Relaxed point defects in Pt3Cd7 (Imm2)

Each is one defect in a periodic cell, named by the atoms that it adds and removes. Nearby atoms may have rearranged, and its site needn't be the most stable one. Unless it was free, the lattice is the bulk crystal's, which may come from another functional.

One Pt vacancy (Cd56Pt23), relaxed in r2SCAN:
79
Lattice="-6.4281 -6.4765 0 6.4281 -6.4765 0 3.214 22.6678 21.2711" pbc="T T T"
Pt 0 -12.952 -0.002
Pt 0 -6.478 -0.002
Cd -1.599 -8.089 1.517
Cd 1.604 -8.089 1.512
Cd -4.829 -4.864 1.517
Cd -1.597 -4.871 1.523
Cd 1.596 -4.871 1.524
Cd 4.824 -4.864 1.512
Cd -1.596 -1.605 1.524
Cd 1.597 -1.606 1.523
Pt -3.208 -3.237 3.015
Pt 3.208 -3.239 3.015
Cd -1.581 -4.882 4.503
Cd 1.58 -4.88 4.504
Cd -4.852 -1.599 4.49
Cd -1.58 -1.596 4.504
Cd 1.581 -1.594 4.503
Cd 4.853 -1.601 4.49
Cd -1.576 1.599 4.49
Cd 1.575 1.601 4.49
Pt 0 0.028 6.013
Pt 6.429 -0.028 6.013
Pt 3.251 -3.238 6.089
Pt 3.177 3.238 6.089
Cd -1.622 -1.574 7.519
Cd 1.622 -1.575 7.519
Cd -4.806 1.574 7.519
Cd 4.806 1.575 7.519
Cd -1.595 1.595 7.594
Cd 1.591 1.598 7.593
Cd -1.591 4.878 7.593
Cd 1.595 4.882 7.594
Pt -3.246 3.238 9.088
Pt 3.246 3.239 9.088
Pt 6.428 3.238 9.107
Pt 0.002 -0.041 9.157
Pt -0.002 6.517 9.157
Cd 1.604 1.614 10.628
Cd -1.604 4.862 10.628
Cd 1.61 4.87 10.627
Cd 4.818 8.083 10.627
Cd 4.794 4.884 10.702
Cd -1.637 8.067 10.701
Cd 1.634 8.069 10.702
Cd 1.637 11.362 10.701
Pt 3.178 3.239 12.137
Pt 3.251 9.714 12.137
Pt -0.001 6.452 12.215
Pt 6.429 6.501 12.215
Cd 1.618 4.84 13.715
Cd 4.807 4.836 13.705
Cd -1.626 8.112 13.704
Cd 1.621 8.117 13.705
Cd 4.81 8.113 13.715
Cd 8.038 8.123 13.715
Cd 1.626 11.318 13.704
Cd 4.818 11.306 13.715
Pt -0.001 6.481 15.182
Pt -3.213 9.715 15.249
Pt 3.213 9.714 15.249
Pt 0.001 12.948 15.182
Cd 1.633 8.124 16.77
Cd 4.788 8.116 16.774
Cd -1.633 11.306 16.77
Cd 1.635 11.308 16.77
Cd 4.794 11.309 16.771
Cd 8.068 11.313 16.774
Cd 1.634 14.597 16.771
Cd 4.793 14.598 16.77
Pt -0.001 12.951 18.251
Pt 6.429 12.955 18.251
Cd 1.615 11.324 19.746
Cd 4.813 11.324 19.746
Cd 1.615 14.582 19.746
Cd 4.813 14.582 19.746
Cd 8.046 14.581 19.748
Cd 4.811 17.801 19.748
Cd -1.615 14.579 19.752
Cd 1.615 17.803 19.752
